Relaxed structures from a DFT study of one HCl molecule in amorphous SiO2 with one OH group to six Si (modelled as Si36O75H6)

They can include metastable forms, forms that only their symmetry keeps from distorting, and reference structures, such as a clean host or a free molecule. Many lattices were held, and may come from another functional. Learned potentials proposed many of the starting structures, and made any amorphous part.

A cell of the film with one added HCl (1 Cl, 7 H, 75 O and 36 Si atoms), relaxed in r2SCAN+rVV10:
119
Lattice="12.1212 -0.1404 -0.359 -0.1419 11.7578 -0.3131 -0.3611 -0.3112 11.8695" pbc="T T T"
O 9.238 9.436 -0.269
O 7.9 0.943 -0.188
O 0.42 0.015 0.066
Si 1.925 0.591 0.203
Si 7.597 4.305 0.23
O 10.459 1.328 0.331
O 8.791 3.299 0.634
O 7.918 5.837 0.594
O 1.745 2.106 0.726
Si 8.953 1.691 0.784
Si 2.203 3.643 0.785
O 6.266 3.745 0.945
O 2.563 11.38 0.935
O 3.426 7.673 1.153
Si 9.76 9.178 1.237
O 11.376 9.205 1.254
O 3.703 3.602 1.365
O 1.261 4.581 1.707
O 9.37 7.7 1.761
Si 5.079 4.191 1.927
Si 8.013 6.831 1.872
O 6.831 7.955 1.873
O 5.015 5.793 1.972
O 9.143 10.331 2.168
O 8.768 1.182 2.302
O 0.445 7.063 2.321
Si 3.956 6.912 2.471
Si 2.134 10.956 2.453
O 1.639 9.42 2.604
Si 0.234 8.625 2.678
Si 1.213 5.737 2.842
O 5.785 10.235 2.772
O 1.048 0.18 3.145
Si 6.133 8.703 3.128
O 7.998 5.848 3.156
O 2.727 6.19 3.235
Si 9.27 -0.022 3.275
O 5.371 3.62 3.396
O 3.373 11.128 3.45
O 4.739 7.923 3.457
O 5.538 1.015 3.691
Si 4.959 11.25 3.732
O 10.763 0.324 3.813
O 11.664 8.625 3.779
O 0.317 2.544 4.049
O 0.438 5.163 4.133
H 7.944 6.152 4.07
Si 0.171 0.949 4.243
O 8.125 11.504 4.199
O 3.274 2.366 4.309
Si 4.896 2.372 4.274
O 7.129 8.63 4.393
H 2.829 1.847 4.993
Si 0.217 3.837 5.015
H 8.295 0.359 5.273
O 10.851 3.638 5.324
Si 11.159 8.73 5.297
O 5.123 10.917 5.305
O 9.561 9.004 5.39
O 0.804 0.617 5.705
Si 8.018 8.648 5.724
H 5.99 10.758 5.705
O 5.468 2.591 5.793
O 11.515 7.352 6.063
O 1.318 3.838 6.205
O 7.929 7.125 6.292
H 6.874 1.928 6.35
O -0.163 10.059 6.389
O 4.502 4.992 6.494
Si 0.341 11.54 6.739
Si 10.412 4.038 6.828
O 8.966 4.76 6.846
H 5.093 5.705 6.763
O 7.345 9.678 6.805
Cl 7.993 1.502 6.902
Si 4.776 3.476 6.977
O 3.365 2.76 7.351
O 11.561 5.066 7.365
O 11.423 0.373 7.534
Si 8.508 6.192 7.488
Si 11.384 6.658 7.518
Si 1.926 3.47 7.649
O 10.445 2.795 7.85
O 1.845 -0.2 7.928
O 9.868 6.878 8.069
O 5.819 3.408 8.201
Si 11.565 1.759 8.363
O 0.926 2.481 8.443
Si 7.183 9.773 8.428
O 7.328 6.04 8.562
O 2.265 4.697 8.661
O 0.357 7.355 8.905
O 3.502 10.208 8.918
O 7.082 11.319 8.936
O 5.831 9.039 8.961
O 8.488 9.029 9.03
Si 2.075 10.931 9.053
H 7.343 5.362 9.258
O 0.882 9.886 9.358
Si 5.647 3.17 9.785
O 11.34 1.477 9.929
Si 4.659 9.66 9.908
O 9.85 10.981 9.945
Si 0.359 8.523 10.025
O 5.687 1.591 10.101
O 10.95 8.574 10.128
O 4.254 3.836 10.244
Si 2.866 4.675 10.165
Si 9.569 9.404 10.169
Si 6.483 0.252 10.533
O 6.916 3.926 10.493
O 2.27 0.236 10.604
O 3.143 6.182 10.641
O 5.286 10.9 10.757
O 4.016 8.597 10.921
Si 10.895 0.337 10.985
O 1.817 3.96 11.164
O 1.382 8.095 11.199
Si 2.898 7.559 11.44

A cell of the film with one added HCl (1 Cl, 7 H, 75 O and 36 Si atoms), relaxed in r2SCAN+rVV10:
119
Lattice="12.1212 -0.1404 -0.359 -0.1419 11.7578 -0.3131 -0.3611 -0.3112 11.8695" pbc="T T T"
O 9.275 9.551 -0.194
O 7.899 0.959 -0.135
O 0.429 0.022 0.089
Si 1.935 0.591 0.231
Si 7.622 4.348 0.229
O 10.474 1.362 0.291
O 8.817 3.339 0.622
O 7.934 5.875 0.625
O 1.764 2.109 0.747
Si 8.985 1.733 0.776
Si 2.216 3.649 0.798
O 6.283 3.772 0.911
O 2.56 11.379 0.974
O 3.444 7.63 1.209
Si 9.788 9.238 1.303
O 11.404 9.229 1.31
O 3.718 3.616 1.369
O 1.275 4.584 1.724
O 9.372 7.754 1.786
Si 5.109 4.168 1.927
Si 8.031 6.864 1.908
O 6.83 7.969 1.929
O 5.048 5.766 2.063
O 8.85 1.251 2.306
O 0.47 7.071 2.336
O 9.195 10.376 2.268
Si 3.976 6.881 2.535
Si 2.117 10.967 2.488
Si 0.251 8.624 2.723
O 1.657 9.423 2.663
O 5.738 10.225 2.846
Si 1.222 5.738 2.86
O 1.017 0.176 3.161
O 8.045 5.879 3.19
Si 6.129 8.699 3.192
Si 9.299 0.058 3.316
O 5.454 3.506 3.34
O 2.734 6.167 3.285
O 4.749 7.898 3.524
O 3.341 11.178 3.498
O 11.668 8.594 3.82
Si 4.908 11.202 3.841
O 10.776 0.353 3.914
O 5.625 0.95 3.902
O 0.354 2.55 4.087
O 0.421 5.173 4.138
H 7.994 6.18 4.106
Si 0.192 0.958 4.292
O 3.332 2.329 4.304
Si 4.952 2.366 4.336
H 7.461 0.564 4.436
O 7.145 8.673 4.442
O 8.233 -0.019 4.519
H 2.868 1.884 5.027
Si 0.234 3.854 5.036
O 10.869 3.645 5.344
Si 11.165 8.742 5.337
O 9.571 9.06 5.429
O 5.03 10.78 5.394
O 0.869 0.614 5.731
O 5.515 2.725 5.803
Si 8.039 8.656 5.77
H 5.887 10.756 5.845
O 11.491 7.369 6.125
O 1.346 3.886 6.213
O 7.995 7.106 6.268
O -0.117 10.058 6.402
H 7.628 2.284 6.487
O 4.542 5.091 6.57
Si 0.389 11.534 6.761
Si 10.434 4.036 6.851
O 8.97 4.729 6.87
O 7.35 9.621 6.896
Si 4.816 3.553 6.997
H 5.072 5.79 6.974
Cl 7.864 1.288 7.258
O 3.403 2.812 7.345
O 11.571 5.07 7.391
O 11.469 0.367 7.544
Si 8.511 6.173 7.492
Si 11.377 6.658 7.571
Si 1.96 3.501 7.654
O 10.465 2.785 7.853
O 1.883 -0.222 7.965
O 9.856 6.842 8.124
O 5.837 3.471 8.236
Si 11.6 1.761 8.356
O 0.956 2.496 8.422
O 7.291 6.049 8.524
Si 7.198 9.724 8.517
O 2.285 4.717 8.686
O 0.347 7.345 8.966
O 3.513 10.17 8.976
O 7.107 11.271 9.021
O 5.843 9.008 9.063
O 8.505 8.99 9.123
Si 2.092 10.908 9.095
H 7.293 5.386 9.236
O 0.892 9.871 9.404
Si 5.672 3.191 9.806
O 11.403 1.485 9.927
O 9.894 10.987 9.92
Si 4.668 9.657 9.986
O 5.733 1.609 10.114
Si 0.37 8.513 10.084
Si 2.886 4.681 10.19
O 10.967 8.572 10.205
Si 9.599 9.425 10.225
O 4.266 3.83 10.277
O 6.939 3.975 10.494
O 2.29 0.222 10.638
Si 6.494 0.26 10.577
O 3.173 6.186 10.675
O 5.275 10.928 10.805
Si 10.925 0.35 10.969
O 4.03 8.609 11.019
O 1.824 3.969 11.178
O 1.4 8.083 11.252
Si 2.916 7.547 11.5

A cell of the film with one added HCl (1 Cl, 7 H, 75 O and 36 Si atoms), relaxed in r2SCAN+rVV10:
119
Lattice="12.1212 -0.1404 -0.359 -0.1419 11.7578 -0.3131 -0.3611 -0.3112 11.8695" pbc="T T T"
O 9.323 9.8 -0.236
O 7.897 0.86 -0.125
O 0.472 0.247 0.018
Si 2.026 0.662 0.129
O 10.469 1.522 0.103
Si 7.439 4.338 0.321
O 8.687 3.331 0.475
Si 2.217 3.789 0.575
O 7.851 5.863 0.631
Si 8.983 1.749 0.678
O 2.077 2.187 0.672
O 2.555 11.354 0.845
O 3.752 4.162 0.9
O 3.542 7.443 1.126
O 6.312 3.752 1.312
Si 9.721 9.364 1.267
O 11.333 9.365 1.375
O 1.267 4.629 1.577
O 9.298 7.841 1.583
Si 8.03 6.888 1.872
Si 4.931 4.204 1.987
O 6.773 7.919 1.965
O 0.404 7.126 2.14
O 8.968 1.302 2.224
O 9.058 10.417 2.293
Si 2.142 10.953 2.374
O 5.068 5.725 2.494
Si 3.948 6.896 2.59
O 1.615 9.431 2.589
Si 1.153 5.8 2.693
Si 0.201 8.644 2.671
O 5.911 10.266 2.903
O 1.117 0.235 3.089
O 4.575 3.218 3.18
O 8.243 5.961 3.178
O 2.613 6.261 3.249
Si 6.117 8.698 3.215
Si 9.327 0.131 3.294
O 3.434 11.068 3.302
O 4.645 8.048 3.486
O 10.85 0.276 3.821
O 11.677 8.445 3.804
Si 4.937 11.179 3.824
O 0.306 5.194 3.91
O 5.632 0.953 3.998
O 0.308 2.54 4.067
H 7.997 6.223 4.072
Si 0.252 0.938 4.242
H 7.483 0.688 4.403
Si 4.734 2.247 4.432
O 7.104 8.566 4.485
O 8.34 0.255 4.566
O 3.223 1.798 4.774
Si 0.159 3.927 4.876
O 10.789 3.852 5.157
Si 11.157 8.628 5.316
O 9.564 8.984 5.396
O 4.931 10.721 5.377
H 3 1.408 5.628
O 5.503 2.979 5.649
O 0.879 0.507 5.679
Si 8.036 8.596 5.787
H 5.758 10.557 5.854
O 1.28 4.038 6.04
O 11.411 7.271 6.161
O 7.984 7.073 6.348
O -0.084 9.93 6.355
Si 10.406 4.01 6.712
Si 0.453 11.399 6.698
O 8.93 4.657 6.885
O 4.891 5.263 6.915
O 7.362 9.628 6.868
Si 4.918 3.652 7
O 3.418 3.042 7.184
O 10.545 2.575 7.421
Si 1.929 3.62 7.45
O 11.501 4.981 7.43
H 5.547 5.744 7.448
Si 8.481 6.09 7.535
O 1.836 11.394 7.55
O 11.587 0.225 7.553
Si 11.32 6.575 7.621
Si 11.7 1.719 8.158
H 8.372 1.872 8.197
O 1.028 2.477 8.163
O 5.84 3.167 8.244
O 9.808 6.747 8.212
O 2.122 4.839 8.501
O 7.223 5.941 8.532
Si 7.222 9.759 8.492
O 7.017 11.319 8.947
O 0.288 7.295 8.999
O 3.594 10.116 8.956
Si 2.166 10.846 9.034
O 5.924 8.956 9.057
O 8.573 9.1 9.091
H 7.204 5.332 9.289
Cl 8.523 2.389 9.36
O 0.979 9.809 9.39
O 11.499 1.615 9.754
Si 5.466 3.072 9.815
O 10 11.097 9.788
O 3.976 3.655 9.993
Si 2.716 4.674 9.995
Si 4.723 9.567 9.976
Si 0.395 8.487 10.09
O 11.01 8.658 10.226
Si 9.671 9.563 10.184
O 5.572 1.531 10.286
O 2.342 0.224 10.52
O 3.153 6.117 10.549
Si 6.456 0.211 10.605
O 6.479 4.032 10.671
Si 10.977 0.514 10.822
O 5.32 10.806 10.841
O 1.576 4.009 10.941
O 4.068 8.498 10.97
O 1.429 8.017 11.246
Si 2.944 7.442 11.441

A cell of the film with one added HCl (1 Cl, 7 H, 75 O and 36 Si atoms), relaxed in r2SCAN+rVV10:
119
Lattice="11.6697 0.0801 -0.1627 0.0801 11.7104 -0.3259 -0.1618 -0.3244 12.2447" pbc="T T T"
O 9.487 11.699 -0.369
H 11.343 4.427 -0.226
O 7.915 6.94 -0.21
O 1.908 2.794 0.019
Si 1.885 4.386 0.225
O 1.689 8.525 0.162
Si 1.657 1.229 0.276
O 0.083 0.983 0.358
Si 5.303 2.555 0.486
O 9.575 2.558 0.522
O 4.808 1.021 0.742
O 6.9 2.624 0.69
Si 10.262 1.085 0.788
Si 8.255 7.072 1.364
O 4.576 3.498 1.563
O 9.685 6.329 1.638
O 2.358 0.737 1.654
O 2.212 4.712 1.773
Si 1.326 8.588 1.751
O 4.285 10.595 1.85
Si 3.922 0.45 1.991
O 8.443 8.579 1.974
O 0.369 9.872 1.982
O 0.554 7.196 2.084
O 7.02 6.37 2.171
O 10.299 0.806 2.374
Si 3.65 4.466 2.468
O 4.412 5.861 2.608
O 5.283 8.314 2.625
Si 10.902 6.728 2.661
O 2.664 8.695 2.662
H 0.451 10.441 2.76
Si 4.11 9.381 2.906
Si 5.67 6.782 2.97
O 4.304 1.219 3.338
O 11.254 5.408 3.501
Si 9.019 8.796 3.494
O 10.372 7.915 3.637
Si 10.727 1.278 3.855
O 11.081 2.852 3.852
O 3.385 3.709 3.86
O 9.294 10.321 3.893
O 4.253 9.928 4.429
O 0.406 0.363 4.454
Si 3.848 2.282 4.455
Si 10.748 4.281 4.524
O 7.96 8.214 4.547
O 5.909 6.607 4.564
O 7.072 -0.064 4.915
O 9.543 1.024 4.927
O 9.155 4.394 4.876
Si 8.705 11.428 4.934
O 2.606 1.675 5.272
O 5.164 2.505 5.338
Si 7.026 7.33 5.49
H 6.379 0.133 5.557
Si 1.468 0.611 5.672
O 2.239 10.909 5.749
O 11.554 4.459 5.92
Si 3.778 10.396 5.903
Si 8.372 4.686 6.282
O 7.839 6.202 6.288
O 7.161 3.662 6.524
O 6.362 8.336 6.54
O 8.909 11.003 6.492
Si 5.612 3.267 6.68
O 4.597 -0.052 6.776
O 0.684 1.258 6.905
O 4.657 4.562 6.859
O 3.96 9.199 6.98
O 9.439 4.55 7.487
Si 11.053 4.602 7.458
Si 5.201 8.375 7.65
O 11.138 10.367 7.739
O 2.455 5.794 7.798
Si 9.811 11.3 7.8
O 5.422 2.207 7.889
O 1.096 8.164 7.853
Si 4.027 5.474 8.032
O 10.152 1.161 8.106
O 11.577 5.959 8.125
O 4.748 6.901 8.073
Si 4.775 0.766 8.195
Si -0.028 1.694 8.278
O -0.047 3.283 8.471
Si 1.292 6.676 8.486
Si 0.686 9.526 8.635
O 1.978 10.5 8.682
Cl 9.128 7.912 8.944
O 3.353 0.938 8.953
O 5.837 9.051 8.957
O 5.764 -0.053 9.154
H 7.789 6.346 9.198
O 9.043 11.047 9.184
O 4.222 4.609 9.372
O 0.793 1.123 9.534
O 7.149 5.704 9.563
Si 2.121 0.221 9.711
Si 5.797 10.385 9.848
H 9.834 7.566 10.015
O 1.581 6.899 10.078
O 0.312 9.18 10.187
O 4.429 10.27 10.683
O 7.933 1.414 10.778
O 7.079 10.594 10.808
Si 8.293 -0.181 10.89
Si 4.338 4.327 10.938
Si 7.127 5.405 11.138
Si 0.707 7.869 11.059
O 2.228 0.103 11.322
O 4.693 2.752 11.251
O 10.94 7.239 11.251
H 4.248 10.953 11.342
O 8 4.05 11.443
O 2.911 4.716 11.594
O 5.569 5.176 11.571
H 11.041 6.323 11.58
Si 8.02 2.529 11.962
O 0.251 4.637 12.055

A cell of the film with one added HCl (1 Cl, 7 H, 75 O and 36 Si atoms), relaxed in r2SCAN+rVV10:
119
Lattice="11.6697 0.0801 -0.1627 0.0801 11.7104 -0.3259 -0.1618 -0.3244 12.2447" pbc="T T T"
O 9.556 11.656 -0.362
O 7.974 6.878 -0.166
O 1.962 2.795 -0.054
Si 1.962 4.397 0.119
O 1.47 8.619 0.181
Si 1.687 1.251 0.287
O 0.124 0.988 0.425
Si 5.359 2.554 0.441
O 9.597 2.51 0.563
O 6.954 2.646 0.617
O 4.874 1.017 0.731
Si 10.294 1.056 0.825
Si 8.261 7.052 1.405
O 4.619 3.521 1.491
O 2.42 0.797 1.662
O 2.248 4.758 1.664
O 9.671 6.296 1.744
Si 1.245 8.611 1.786
O 4.304 10.588 1.821
Si 3.972 0.45 1.979
O 8.453 8.57 1.988
O 0.303 9.88 2.134
O 7.003 6.384 2.199
O 0.52 7.198 2.152
O 10.288 0.778 2.411
Si 3.662 4.471 2.393
O 4.416 5.856 2.623
O 2.644 8.699 2.603
O 5.27 8.325 2.747
Si 10.885 6.725 2.752
Si 4.075 9.389 2.892
H 0.395 10.393 2.948
Si 5.661 6.782 3.012
O 4.383 1.212 3.32
Si 8.997 8.808 3.513
O 11.258 5.43 3.627
O 10.337 7.918 3.714
O 3.345 3.671 3.75
Si 10.681 1.28 3.888
O 11.028 2.857 3.879
O 9.267 10.34 3.897
Si 3.849 2.283 4.393
O 4.133 9.995 4.401
O 0.352 0.379 4.528
Si 10.71 4.268 4.585
O 5.924 6.561 4.601
O 7.904 8.263 4.555
O 9.482 1.039 4.947
O 9.115 4.399 4.926
Si 8.663 11.427 4.947
O 7.027 -0.066 4.952
O 2.612 1.662 5.205
O 5.143 2.568 5.29
Si 7.006 7.357 5.509
H 6.322 0.042 5.604
Si 1.449 0.67 5.698
O 2.188 10.973 5.838
Si 3.723 10.433 5.896
O 11.482 4.38 6.011
Si 8.317 4.73 6.307
O 7.874 6.276 6.323
O 6.303 8.353 6.542
O 8.889 10.985 6.499
Si 5.523 3.326 6.648
O 7.066 3.763 6.554
O 4.595 -0.041 6.742
O 4.53 4.6 6.794
O 0.724 1.417 6.918
O 3.904 9.227 6.959
Si 10.97 4.581 7.532
O 9.347 4.564 7.557
Si 5.132 8.396 7.639
O 11.162 10.319 7.654
O 5.328 2.253 7.846
Si 9.843 11.256 7.773
O 1.094 8.109 7.895
Si 3.976 5.478 8.033
O 2.376 5.719 7.96
O 4.655 6.927 8.048
O 10.182 1.115 8.087
Si 4.772 0.779 8.159
O 11.473 5.96 8.167
Si -0.024 1.705 8.31
O 11.517 3.366 8.444
Si 1.209 6.642 8.587
Si 0.648 9.475 8.653
O 1.951 10.427 8.77
O 5.749 9.096 8.946
O 3.366 0.849 8.96
O 5.848 -0.002 9.067
H 8.193 5.676 9.073
O 9.138 10.958 9.184
O 4.36 4.579 9.305
O 0.819 1.1 9.53
O 7.36 5.788 9.553
Si 2.126 0.168 9.74
Si 5.863 10.457 9.779
O 1.395 6.872 10.18
O 0.126 9.133 10.155
O 8.054 1.379 10.748
O 4.516 10.498 10.68
O 7.144 10.592 10.745
Si 8.394 -0.219 10.879
Si 4.46 4.266 10.864
H -0.036 4.329 11.128
Si 7.277 5.371 11.109
Si 0.47 7.857 11.114
O 4.754 2.679 11.181
O 2.22 0.075 11.348
O 10.726 7.256 11.348
O 8.164 4.013 11.358
H 4.255 8.931 11.416
H 4.482 11.206 11.351
O 3.039 4.667 11.509
O 5.727 5.057 11.487
H 10.799 6.428 11.847
Cl 4.405 7.68 11.766
Si 8.111 2.508 11.927
O 0.355 4.676 11.942

A cell of the film with one added HCl (1 Cl, 7 H, 75 O and 36 Si atoms), relaxed in r2SCAN+rVV10:
119
Lattice="11.6697 0.0801 -0.1627 0.0801 11.7104 -0.3259 -0.1618 -0.3244 12.2447" pbc="T T T"
O 9.538 11.68 -0.373
O 7.984 6.911 -0.174
O 1.987 2.798 -0.057
Si 1.962 4.398 0.133
O 1.512 8.62 0.191
Si 1.69 1.252 0.27
O 0.12 1.009 0.393
O 9.597 2.538 0.522
Si 5.362 2.572 0.463
O 4.859 1.043 0.723
O 6.957 2.65 0.659
Si 10.29 1.083 0.798
Si 8.277 7.066 1.4
O 4.619 3.532 1.516
O 2.408 0.778 1.647
O 2.242 4.751 1.682
O 9.691 6.316 1.723
Si 1.254 8.634 1.795
O 4.344 10.616 1.826
Si 3.969 0.467 1.971
O 8.462 8.582 1.988
O 0.282 9.88 2.136
O 7.017 6.387 2.187
O 0.531 7.217 2.155
O 10.295 0.815 2.388
Si 3.659 4.48 2.412
O 4.412 5.871 2.612
O 2.663 8.762 2.573
O 5.274 8.324 2.656
Si 10.897 6.733 2.751
Si 4.105 9.408 2.88
H 0.421 10.457 2.901
Si 5.666 6.793 2.985
O 4.352 1.234 3.318
Si 9.004 8.818 3.514
O 11.249 5.416 3.598
O 10.328 7.905 3.726
O 3.349 3.698 3.78
Si 10.706 1.282 3.872
O 11.075 2.852 3.895
O 9.292 10.348 3.891
Si 3.839 2.296 4.408
O 4.206 9.972 4.403
O 0.377 0.361 4.486
Si 10.724 4.267 4.579
O 5.918 6.594 4.575
O 7.89 8.304 4.551
O 7.053 -0.034 4.931
O 9.517 1.038 4.944
O 9.124 4.363 4.915
Si 8.683 11.436 4.938
Cl 2.218 7.063 5.133
O 2.6 1.68 5.222
O 5.139 2.554 5.304
Si 7.007 7.367 5.49
H 6.341 0.063 5.577
Si 1.456 0.65 5.678
O 2.22 10.955 5.793
Si 3.763 10.433 5.883
O 11.483 4.421 6.008
H 1.777 7.72 6.158
Si 8.317 4.723 6.283
O 7.893 6.273 6.266
O 7.057 3.774 6.547
O 8.887 10.984 6.49
O 6.307 8.329 6.554
O 4.616 -0.026 6.72
Si 5.524 3.309 6.662
O 4.512 4.569 6.811
O 0.69 1.355 6.898
O 3.933 9.262 6.989
O 9.336 4.568 7.545
Si 10.959 4.579 7.529
Si 5.139 8.384 7.652
O 11.123 10.271 7.678
Si 9.816 11.235 7.787
O 5.365 2.23 7.863
O 1.094 8.079 7.928
Si 3.959 5.46 8.038
O 2.351 5.667 8.028
O 4.605 6.924 8.033
O 10.176 1.087 8.115
Si 4.79 0.756 8.16
O 11.452 5.943 8.213
Si -0.032 1.681 8.296
O 11.504 3.344 8.41
Si 1.194 6.603 8.641
Si 0.634 9.466 8.672
O 1.927 10.428 8.745
O 3.371 0.839 8.939
O 5.783 9.033 8.971
O 5.827 -0.067 9.072
H 8.181 5.638 9.062
O 9.084 10.95 9.187
O 4.371 4.587 9.32
O 0.832 1.107 9.515
O 7.363 5.818 9.547
Si 2.132 0.162 9.723
Si 5.822 10.403 9.81
O 1.397 6.865 10.22
O 0.135 9.127 10.177
O 4.457 10.388 10.656
O 8 1.383 10.752
O 7.104 10.588 10.778
Si 8.345 -0.217 10.884
Si 4.459 4.322 10.888
Si 7.255 5.414 11.106
Si 0.48 7.863 11.148
O 4.798 2.75 11.21
H -0.078 4.272 11.191
O 2.22 0.075 11.331
H 4.366 11.063 11.344
O 8.09 4.025 11.355
O 10.735 7.276 11.393
O 3.029 4.703 11.529
O 5.684 5.203 11.485
Si 8.081 2.518 11.924
H 10.798 6.447 11.892
O 0.347 4.665 11.965

A cell of the film with one added HCl (1 Cl, 7 H, 75 O and 36 Si atoms), relaxed in r2SCAN+rVV10:
119
Lattice="11.6697 0.0801 -0.1627 0.0801 11.7104 -0.3259 -0.1618 -0.3244 12.2447" pbc="T T T"
O 9.59 11.664 -0.405
O 2.03 2.845 -0.087
O 7.963 6.903 -0.14
Si 1.954 4.434 0.171
O 1.65 8.45 0.167
Si 1.649 1.325 0.286
O 0.069 1.17 0.359
Si 5.261 2.599 0.471
O 9.478 2.507 0.628
O 4.705 1.081 0.708
O 6.853 2.634 0.681
Si 10.265 1.088 0.804
Si 8.23 7.051 1.436
O 4.572 3.566 1.551
H 7.669 10.269 1.62
O 2.299 0.892 1.715
O 2.185 4.736 1.741
Si 1.27 8.549 1.744
Cl 7.238 11.49 1.724
O 9.626 6.291 1.791
O 4.11 10.619 1.816
O 0.307 9.836 1.946
Si 3.85 0.492 1.978
O 8.447 8.583 2.023
O 0.499 7.161 2.112
O 6.948 6.422 2.221
O 10.355 0.737 2.374
Si 3.611 4.49 2.466
O 5.209 8.371 2.63
O 4.348 5.894 2.665
Si 10.883 6.708 2.749
O 2.587 8.675 2.686
H 0.364 10.394 2.733
Si 4.007 9.419 2.902
Si 5.592 6.843 3.009
O 4.363 1.225 3.309
O 11.264 5.416 3.616
Si 9.026 8.793 3.561
O 10.378 7.923 3.711
O 11.064 2.836 3.821
O 3.338 3.682 3.83
Si 10.712 1.261 3.853
O 9.265 10.33 3.922
Si 3.834 2.264 4.426
O 4.167 10.004 4.409
H 6.6 0.238 4.468
O 0.352 0.342 4.525
Si 10.732 4.23 4.553
O 5.834 6.693 4.605
O 7.936 8.221 4.577
O 9.494 1.052 4.899
O 9.137 4.345 4.896
Si 8.711 11.443 4.985
O 2.598 1.609 5.205
O 7.043 -0.026 5.284
O 5.142 2.505 5.313
Si 6.993 7.351 5.526
Si 1.445 0.606 5.704
O 2.157 10.884 5.802
Si 3.716 10.406 5.917
O 11.508 4.332 5.974
Si 8.33 4.667 6.275
O 7.817 6.186 6.258
O 7.116 3.661 6.537
O 9.021 10.973 6.499
O 6.386 8.342 6.618
Si 5.567 3.244 6.67
O 4.459 -0.038 6.833
O 4.598 4.538 6.817
O 0.739 1.356 6.934
O 3.938 9.163 6.931
O 9.377 4.561 7.521
Si 11.002 4.578 7.49
Si 5.16 8.366 7.66
O 2.391 5.74 7.816
O 11.217 10.352 7.755
Si 9.89 11.277 7.816
O 5.382 2.207 7.892
O 1.141 8.148 7.882
Si 3.978 5.452 7.994
O 4.698 6.878 8.031
O 10.212 1.142 8.138
O 11.5 5.982 8.077
Si 4.782 0.748 8.219
Si 0.017 1.71 8.326
O 11.568 3.383 8.418
Si 1.244 6.649 8.5
Si 0.738 9.502 8.685
O 2.03 10.472 8.768
O 5.713 9.027 9.009
O 5.842 -0.083 9.097
O 3.426 0.918 9.1
H 8.244 5.598 9.095
O 9.11 10.987 9.183
O 4.223 4.596 9.328
O 0.862 1.131 9.554
O 7.422 5.8 9.564
Si 2.168 0.197 9.796
Si 5.825 10.396 9.839
O 1.464 6.81 10.102
O 0.285 9.124 10.201
O 4.495 10.431 10.736
O 7.956 1.363 10.802
O 7.149 10.527 10.762
Si 8.356 -0.227 10.884
Si 4.403 4.378 10.895
Si 7.245 5.409 11.117
Si 0.601 7.799 11.092
O 4.733 2.809 11.226
H -0.034 4.292 11.165
O 10.835 7.248 11.339
O 2.175 0.07 11.406
O 8.03 4.005 11.418
O 5.657 5.255 11.432
H 4.443 11.127 11.41
O 3.025 4.798 11.622
H 10.901 6.404 11.814
Si 7.999 2.492 11.98
O 0.33 4.667 11.98

A cell of the film with one added HCl (1 Cl, 7 H, 75 O and 36 Si atoms), relaxed in r2SCAN+rVV10:
119
Lattice="11.6697 0.0801 -0.1627 0.0801 11.7104 -0.3259 -0.1618 -0.3244 12.2447" pbc="T T T"
O 9.581 11.7 -0.398
O 8.056 6.87 -0.179
Si 2.01 4.392 0.116
O 1.669 8.58 0.132
Si 1.72 1.262 0.238
O 0.144 1.073 0.371
Si 5.359 2.577 0.362
O 6.958 2.644 0.43
O 9.595 2.565 0.467
O 4.869 1.055 0.691
Si 10.31 1.122 0.77
O 4.677 3.554 1.444
Si 8.337 7.04 1.394
O 2.427 0.8 1.623
O 2.285 4.712 1.674
Si 1.351 8.62 1.725
O 9.741 6.286 1.766
O 4.35 10.632 1.805
Si 3.988 0.489 1.951
O 8.507 8.558 1.973
O 0.393 9.895 1.999
O 0.606 7.212 2.089
O 7.063 6.367 2.168
O 10.316 0.866 2.362
Si 3.733 4.491 2.367
O 4.455 5.905 2.533
H 7.85 3.757 2.639
O 5.337 8.354 2.63
O 2.714 8.731 2.6
Si 10.984 6.759 2.727
H 0.476 10.446 2.79
Si 5.708 6.81 2.946
Si 4.151 9.424 2.867
O 4.364 1.243 3.309
Cl 7.372 2.802 3.346
Si 9.068 8.805 3.491
O 11.374 5.493 3.641
O 10.46 7.991 3.651
O 3.487 3.743 3.765
Si 10.713 1.34 3.851
O 11.004 2.929 3.873
O 9.26 10.346 3.866
O 0.413 0.46 4.446
Si 3.894 2.321 4.404
O 4.247 9.993 4.388
O 5.938 6.617 4.54
O 8.038 8.167 4.545
Si 10.776 4.349 4.596
O 9.567 1.022 4.947
O 9.199 4.596 4.947
Si 8.705 11.443 4.931
O 7.075 0.021 4.952
O 2.614 1.768 5.203
O 5.168 2.509 5.348
Si 7.023 7.371 5.48
H 6.372 0.076 5.613
Si 1.484 0.718 5.649
O 2.26 11.02 5.736
Si 3.789 10.473 5.863
O 11.548 4.395 6.023
Si 8.349 4.775 6.326
O 7.762 6.27 6.391
O 6.326 8.442 6.439
O 7.171 3.706 6.539
O 8.913 10.962 6.473
O 4.648 -0.001 6.733
Si 5.615 3.304 6.662
O 4.663 4.611 6.78
O 0.719 1.385 6.892
O 3.946 9.283 6.949
Si 11.019 4.595 7.541
O 9.396 4.645 7.564
Si 5.196 8.448 7.587
O 11.179 10.29 7.637
O 2.453 5.76 7.822
O 1.131 8.117 7.833
Si 9.858 11.221 7.757
O 5.405 2.268 7.891
Si 4.049 5.519 7.964
O 4.732 6.965 7.97
O 10.191 1.082 8.087
Si 4.81 0.797 8.17
O 11.571 5.946 8.193
Si -0.021 1.684 8.287
O 11.511 3.343 8.428
Si 1.304 6.654 8.519
Si 0.7 9.476 8.608
O 1.983 10.455 8.685
O 3.383 0.885 8.933
O 5.859 9.096 8.895
H 8.205 5.848 9.037
O 5.839 -0.008 9.102
O 9.148 10.893 9.161
O 4.346 4.667 9.288
O 0.835 1.1 9.509
O 7.37 5.906 9.52
Si 2.151 0.176 9.699
Si 5.865 10.428 9.795
O 1.578 6.899 10.101
O 0.246 9.129 10.133
O 8.123 1.375 10.623
O 4.507 10.342 10.648
Si 8.413 -0.226 10.838
Si 4.465 4.354 10.844
O 7.152 10.615 10.756
O 4.737 2.761 11.127
Si 7.301 5.421 11.056
Si 0.645 7.85 11.065
O 8.155 4.032 11.224
H -0.057 4.171 11.212
O 2.238 0.059 11.308
O 10.923 7.217 11.319
H 4.383 11.005 11.342
O 5.735 5.176 11.439
O 3.062 4.753 11.534
Si 8.129 2.52 11.78
H 11.038 6.357 11.758
O 0.381 4.628 11.944
O 1.896 2.474 12.129
